Relaxed structures: R-3m TlErS2(0001) on Amm2 BaTiO3(100)

6 cells of TlErS2(0001) on 5 of BaTiO3(100), with [11-20] along [011]; the film is strained by +1.7% and −2.1% in the plane and +0.3% along its normal. The learned potential PET-MAD placed the film on the substrate, for up to three pairs of terminations. DFT then relaxed up to 6 Å on each side of the interface, with the rest of the substrate held and the rest of the film rigid, and the same atoms of each slab alone.

The interface (25 Ba, 18 Er, 75 O, 36 S, 25 Ti and 18 Tl atoms), relaxed in r2SCAN+rVV10:
197
Lattice="4.0134 0 0 0.0528 20.0669 0 0 0 56" pbc="T T F"
O 2.067 2.065 6.855
Ba 0.015 4.011 6.902
O 2.078 6.078 6.855
Ba 0.026 8.024 6.902
O 2.089 10.092 6.855
Ba 0.036 12.038 6.902
O 2.099 14.105 6.855
Ba 0.047 16.051 6.902
O 2.11 18.118 6.855
Ba 0.057 20.064 6.902
Ti 1.984 1.973 8.747
Ti 1.995 5.987 8.747
Ti 2.005 10 8.747
Ti 2.016 14.013 8.747
Ti 2.026 18.027 8.747
O 2.048 0.068 8.761
O 0.071 2.046 8.761
O 2.058 4.082 8.761
O 0.082 6.06 8.761
O 2.069 8.095 8.761
O 0.092 10.073 8.761
O 2.079 12.108 8.761
O 0.103 14.087 8.761
O 2.09 16.122 8.761
O 0.113 18.1 8.761
Ba 0.006 0.003 10.798
O 2.067 2.062 10.789
Ba 0.017 4.017 10.798
O 2.077 6.075 10.789
Ba 0.027 8.03 10.798
O 2.088 10.089 10.789
Ba 0.038 12.043 10.798
O 2.098 14.102 10.789
Ba 0.048 16.057 10.798
O 2.109 18.116 10.789
O 2.055 0.081 12.759
Ti 1.97 1.965 12.759
O 0.087 2.055 12.759
O 2.066 4.095 12.759
Ti 1.981 5.979 12.759
O 0.097 6.069 12.759
O 2.077 8.108 12.759
Ti 1.992 9.992 12.759
O 0.108 10.082 12.759
O 2.087 12.122 12.759
Ti 2.002 14.005 12.759
O 0.119 14.095 12.759
O 2.098 16.135 12.759
Ti 2.013 18.019 12.759
O 0.129 18.109 12.759
Ba 0.005 0.005 14.745
O 2.067 2.062 14.745
Ba 0.016 4.019 14.745
O 2.078 6.075 14.745
Ba 0.026 8.032 14.745
O 2.088 10.088 14.745
Ba 0.037 12.045 14.745
O 2.099 14.102 14.745
Ba 0.048 16.059 14.745
O 2.109 18.115 14.745
O 2.055 0.081 16.731
Ti 1.97 1.965 16.731
O 0.087 2.055 16.731
O 2.066 4.095 16.731
Ti 1.981 5.979 16.731
O 0.097 6.069 16.731
O 2.077 8.108 16.731
Ti 1.992 9.992 16.731
O 0.108 10.082 16.731
O 2.087 12.122 16.731
Ti 2.002 14.005 16.731
O 0.119 14.095 16.731
O 2.098 16.135 16.731
Ti 2.013 18.019 16.731
O 0.129 18.109 16.731
Ba 0.005 0.005 18.717
O 2.067 2.062 18.717
Ba 0.016 4.019 18.717
O 2.078 6.075 18.717
Ba 0.026 8.032 18.717
O 2.088 10.088 18.717
Ba 0.037 12.045 18.717
O 2.099 14.102 18.717
Ba 0.048 16.059 18.717
O 2.109 18.115 18.717
O 2.067 0.093 20.696
Ti 1.96 1.954 20.688
O 0.11 2.06 20.698
O 2.079 4.106 20.697
Ti 1.968 5.959 20.683
O 0.116 6.069 20.698
O 2.089 8.118 20.696
Ti 1.983 9.972 20.686
O 0.13 10.088 20.695
O 2.098 12.145 20.7
Ti 1.986 13.994 20.681
O 0.135 14.105 20.705
O 2.107 16.149 20.704
Ti 1.994 18.006 20.678
O 0.144 18.111 20.698
Ba 0.013 0.018 22.748
O 2.1 2.069 22.684
O 2.088 6.078 22.689
O 2.124 10.098 22.672
O 2.103 14.106 22.708
O 2.11 18.136 22.686
Ba 0.031 4.024 22.775
Ba 0.04 8.024 22.753
Ba 0.05 12.043 22.759
Ba 0.049 16.063 22.783
Ti 1.973 1.931 24.577
Ti 1.969 5.973 24.57
O 2.126 8.149 24.649
Ti 1.993 9.96 24.561
O 0.2 10.107 24.64
Ti 1.991 13.965 24.574
Ti 1.985 18.045 24.553
O 2.108 0.123 24.667
O 0.18 2.08 24.653
O 2.118 4.165 24.678
O 0.165 6.112 24.686
O 2.135 12.17 24.672
O 0.177 14.136 24.711
O 2.119 16.222 24.671
O 0.18 18.159 24.684
Tl 2.943 2.784 27.402
Tl 3.04 9.626 27.436
Tl 3.315 16.148 27.35
S 0.949 1.642 29.236
S 2.993 4.95 29.216
S 0.968 8.379 29.184
S 3.055 11.683 29.332
S 1.129 15.007 29.294
S 3.079 18.347 29.283
Er 2.989 0.515 30.729
Er 0.984 3.888 30.721
Er 2.998 7.214 30.674
Er 1.08 17.281 30.741
Er 1.038 10.599 30.775
Er 3.109 13.928 30.772
S 0.99 6.165 32.149
S 2.993 2.791 32.205
S 3.034 9.427 32.211
S 1.043 19.545 32.221
S 1.085 12.836 32.259
S 3.088 16.172 32.25
Tl 1.038 1.727 34.473
Tl 3.053 5.072 34.473
Tl 1.055 8.416 34.473
Tl 3.071 11.761 34.473
Tl 1.073 15.105 34.473
Tl 3.089 18.45 34.473
S 3.037 0.595 36.745
S 1.039 3.939 36.745
S 3.055 7.284 36.745
S 1.057 10.628 36.745
S 3.072 13.972 36.745
S 1.074 17.317 36.745
Er 3.045 2.841 38.225
Er 1.047 6.186 38.225
Er 3.063 9.53 38.225
Er 1.065 12.875 38.225
Er 3.08 16.219 38.225
Er 1.082 19.564 38.225
S 1.036 1.741 39.71
S 3.051 5.086 39.71
S 1.053 8.43 39.71
S 3.069 11.775 39.71
S 1.071 15.119 39.71
S 3.086 18.464 39.71
Tl 3.042 0.613 41.968
Tl 1.044 3.957 41.968
Tl 3.059 7.301 41.968
Tl 1.061 10.646 41.968
Tl 3.077 13.991 41.968
Tl 1.079 17.335 41.968
S 3.044 2.92 44.223
S 1.046 6.202 44.241
S 3.062 9.609 44.223
S 1.063 12.891 44.241
S 3.079 16.298 44.223
S 1.081 19.579 44.241
Er 1.036 1.779 45.728
Er 1.054 8.468 45.728
Er 1.072 15.157 45.728
Er 3.051 5.153 45.783
Er 3.069 11.842 45.783
Er 3.087 18.531 45.783
S 3.042 0.726 47.242
S 3.06 7.415 47.242
S 3.077 14.104 47.242
S 1.042 4.016 47.305
S 1.06 10.705 47.305
S 1.077 17.394 47.305
Tl 3.048 2.849 49.168
Tl 3.066 9.538 49.168
Tl 3.083 16.227 49.168

The strained slab of R-3m TlErS2(0001) alone (18 Er, 36 S and 18 Tl atoms), relaxed in r2SCAN+rVV10:
72
Lattice="4.0134 0 0 0.0528 20.0669 0 0 0 35.84" pbc="T T F"
Tl 3.09 2.798 7.067
Tl 3.108 9.487 7.067
Tl 3.126 16.176 7.067
S 1.081 1.632 8.913
S 1.099 8.321 8.913
S 1.117 15.01 8.913
S 3.095 4.936 8.968
S 3.113 11.625 8.968
S 3.131 18.314 8.968
Er 3.086 0.5 10.408
Er 1.088 3.872 10.436
Er 3.103 7.189 10.408
Er 1.105 10.56 10.436
Er 3.121 13.878 10.408
Er 1.123 17.25 10.436
S 3.093 2.741 11.912
S 1.095 6.134 11.896
S 3.11 9.43 11.912
S 1.113 12.823 11.896
S 3.128 16.119 11.912
S 1.13 19.512 11.896
Tl 1.088 1.698 14.164
Tl 3.103 5.042 14.164
Tl 1.105 8.387 14.164
Tl 3.121 11.731 14.164
Tl 1.123 15.076 14.164
Tl 3.138 18.42 14.164
S 3.087 0.565 16.436
S 1.089 3.909 16.436
S 3.104 7.254 16.436
S 1.107 10.598 16.436
S 3.122 13.943 16.436
S 1.124 17.287 16.436
Er 3.095 2.812 17.917
Er 1.097 6.156 17.917
Er 3.112 9.501 17.917
Er 1.115 12.845 17.917
Er 3.13 16.189 17.917
Er 1.132 19.534 17.917
S 1.085 1.712 19.402
S 3.101 5.056 19.402
S 1.103 8.401 19.402
S 3.119 11.745 19.402
S 1.121 15.09 19.402
S 3.136 18.434 19.402
Tl 3.091 0.583 21.659
Tl 1.093 3.927 21.659
Tl 3.109 7.272 21.659
Tl 1.111 10.616 21.659
Tl 3.127 13.961 21.659
Tl 1.129 17.305 21.659
S 3.094 2.89 23.914
S 1.095 6.172 23.932
S 3.112 9.579 23.914
S 1.113 12.861 23.932
S 3.129 16.268 23.914
S 1.131 19.55 23.932
Er 1.086 1.749 25.419
Er 1.104 8.438 25.419
Er 1.121 15.127 25.419
Er 3.101 5.123 25.474
Er 3.119 11.812 25.474
Er 3.136 18.502 25.474
S 3.092 0.697 26.934
S 3.11 7.386 26.934
S 3.127 14.074 26.934
S 1.092 3.986 26.996
S 1.11 10.675 26.996
S 1.127 17.364 26.996
Tl 3.098 2.82 28.859
Tl 3.115 9.509 28.859
Tl 3.133 16.198 28.859

The interface (25 Ba, 18 Er, 75 O, 36 S, 25 Ti and 18 Tl atoms), relaxed in r2SCAN+rVV10:
197
Lattice="4.0134 0 0 0.0528 20.0669 0 0 0 56" pbc="T T F"
O 2.101 0.146 6.741
O 0.157 2.098 6.74
O 2.112 4.159 6.741
O 0.167 6.111 6.74
O 2.122 8.173 6.741
O 0.178 10.124 6.74
O 2.133 12.186 6.741
O 0.189 14.138 6.74
O 2.143 16.2 6.741
O 0.199 18.151 6.74
Ti 1.956 1.95 6.861
Ti 1.967 5.963 6.861
Ti 1.977 9.977 6.861
Ti 1.988 13.99 6.861
Ti 1.998 18.004 6.861
Ba 0.008 0.006 8.658
O 2.075 2.068 8.74
Ba 0.019 4.019 8.658
O 2.085 6.081 8.74
Ba 0.029 8.033 8.658
O 2.096 10.095 8.74
Ba 0.04 12.046 8.658
O 2.106 14.108 8.74
Ba 0.051 16.06 8.658
O 2.117 18.122 8.74
O 2.066 0.1 10.727
Ti 1.951 1.947 10.742
O 0.108 2.064 10.726
O 2.077 4.114 10.727
Ti 1.962 5.961 10.742
O 0.118 6.078 10.726
O 2.088 8.127 10.727
Ti 1.972 9.974 10.742
O 0.129 10.091 10.726
O 2.098 12.14 10.727
Ti 1.983 13.988 10.742
O 0.14 14.105 10.726
O 2.109 16.154 10.727
Ti 1.994 18.001 10.742
O 0.15 18.118 10.726
Ba 0.005 0.005 12.707
O 2.067 2.062 12.707
Ba 0.016 4.019 12.707
O 2.078 6.075 12.707
Ba 0.026 8.032 12.707
O 2.088 10.088 12.707
Ba 0.037 12.045 12.707
O 2.099 14.102 12.707
Ba 0.048 16.059 12.707
O 2.109 18.115 12.707
O 2.055 0.081 14.693
Ti 1.97 1.965 14.693
O 0.087 2.055 14.693
O 2.066 4.095 14.693
Ti 1.981 5.979 14.693
O 0.097 6.069 14.693
O 2.077 8.108 14.693
Ti 1.992 9.992 14.693
O 0.108 10.082 14.693
O 2.087 12.122 14.693
Ti 2.002 14.005 14.693
O 0.119 14.095 14.693
O 2.098 16.135 14.693
Ti 2.013 18.019 14.693
O 0.129 18.109 14.693
Ba 0.005 0.005 16.679
O 2.067 2.062 16.679
Ba 0.016 4.019 16.679
O 2.078 6.075 16.679
Ba 0.026 8.032 16.679
O 2.088 10.088 16.679
Ba 0.037 12.045 16.679
O 2.099 14.102 16.679
Ba 0.048 16.059 16.679
O 2.109 18.115 16.679
O 2.055 0.081 18.665
Ti 1.97 1.965 18.665
O 0.087 2.055 18.665
O 2.066 4.095 18.665
Ti 1.981 5.979 18.665
O 0.097 6.069 18.665
O 2.077 8.108 18.665
Ti 1.992 9.992 18.665
O 0.108 10.082 18.665
O 2.087 12.122 18.665
Ti 2.002 14.005 18.665
O 0.119 14.095 18.665
O 2.098 16.135 18.665
Ti 2.013 18.019 18.665
O 0.129 18.109 18.665
Ba 0.007 0.006 20.626
O 2.066 2.056 20.632
Ba 0.018 4.026 20.619
O 2.076 6.08 20.637
Ba 0.028 8.033 20.63
O 2.087 10.082 20.648
Ba 0.039 12.041 20.625
O 2.097 14.104 20.635
Ba 0.049 16.066 20.627
O 2.108 18.111 20.649
O 0.069 2.036 22.643
O 2.057 4.08 22.64
O 0.099 14.088 22.645
O 2.051 0.058 22.662
Ti 1.989 1.977 22.663
Ti 1.994 6.002 22.679
O 0.083 6.067 22.662
O 2.073 8.09 22.674
Ti 2.001 9.998 22.686
O 0.098 10.069 22.678
O 2.081 12.104 22.658
Ti 2.022 14.023 22.662
O 2.093 16.124 22.669
Ti 2.019 18.042 22.685
O 0.122 18.101 22.685
O 2.065 2.066 24.547
Ba 0.014 4.001 24.482
Ba 0.036 12.082 24.509
O 2.095 14.099 24.548
Ba 0.045 16.018 24.535
Ba 0.004 0.038 24.553
O 2.078 6.067 24.571
Ba 0.023 8.013 24.581
O 2.095 10.079 24.593
O 2.119 18.132 24.601
Tl 2.026 17.627 27.413
Tl 2.001 4.29 27.512
Tl 2.011 10.847 27.457
S 3.995 3.097 29.3
S 4.008 9.751 29.309
S 4.023 16.448 29.315
S 2.028 19.794 29.308
S 1.994 6.42 29.355
S 2.01 13.096 29.355
Er 1.985 1.954 30.787
Er 4 5.335 30.825
Er 2.001 8.656 30.821
Er 4.015 12.037 30.805
Er 2.016 15.339 30.797
Er 4.033 18.703 30.786
S 3.99 0.901 32.263
S 1.991 4.205 32.285
S 4.006 7.587 32.294
S 2.007 10.896 32.291
S 4.021 14.277 32.297
S 2.024 17.603 32.281
Tl 3.998 3.163 34.547
Tl 2 6.507 34.547
Tl 4.016 9.852 34.547
Tl 2.018 13.196 34.547
Tl 4.034 16.541 34.547
Tl 2.036 19.885 34.547
S 1.984 2.03 36.819
S 4 5.374 36.819
S 2.002 8.719 36.819
S 4.017 12.063 36.819
S 2.019 15.408 36.819
S 4.035 18.752 36.819
Er 3.99 0.932 38.3
Er 1.992 4.277 38.3
Er 4.008 7.621 38.3
Er 2.01 10.966 38.3
Er 4.025 14.31 38.3
Er 2.027 17.654 38.3
S 3.996 3.177 39.784
S 1.998 6.521 39.784
S 4.014 9.866 39.784
S 2.016 13.21 39.784
S 4.031 16.555 39.784
S 2.033 19.899 39.784
Tl 1.989 2.048 42.042
Tl 4.004 5.392 42.042
Tl 2.006 8.737 42.042
Tl 4.022 12.081 42.042
Tl 2.024 15.426 42.042
Tl 4.039 18.77 42.042
S 3.988 0.948 44.315
S 1.991 4.355 44.297
S 4.006 7.637 44.315
S 2.009 11.044 44.297
S 4.024 14.326 44.315
S 2.027 17.733 44.297
Er 3.997 3.214 45.802
Er 4.014 9.903 45.802
Er 4.032 16.592 45.802
Er 1.998 6.588 45.857
Er 2.016 13.277 45.857
Er 2.034 19.966 45.857
S 1.989 2.162 47.317
S 2.007 8.85 47.317
S 2.025 15.539 47.317
S 4.003 5.451 47.379
S 4.02 12.14 47.379
S 4.038 18.829 47.379
Tl 1.995 4.285 49.242
Tl 2.013 10.974 49.242
Tl 2.03 17.663 49.242
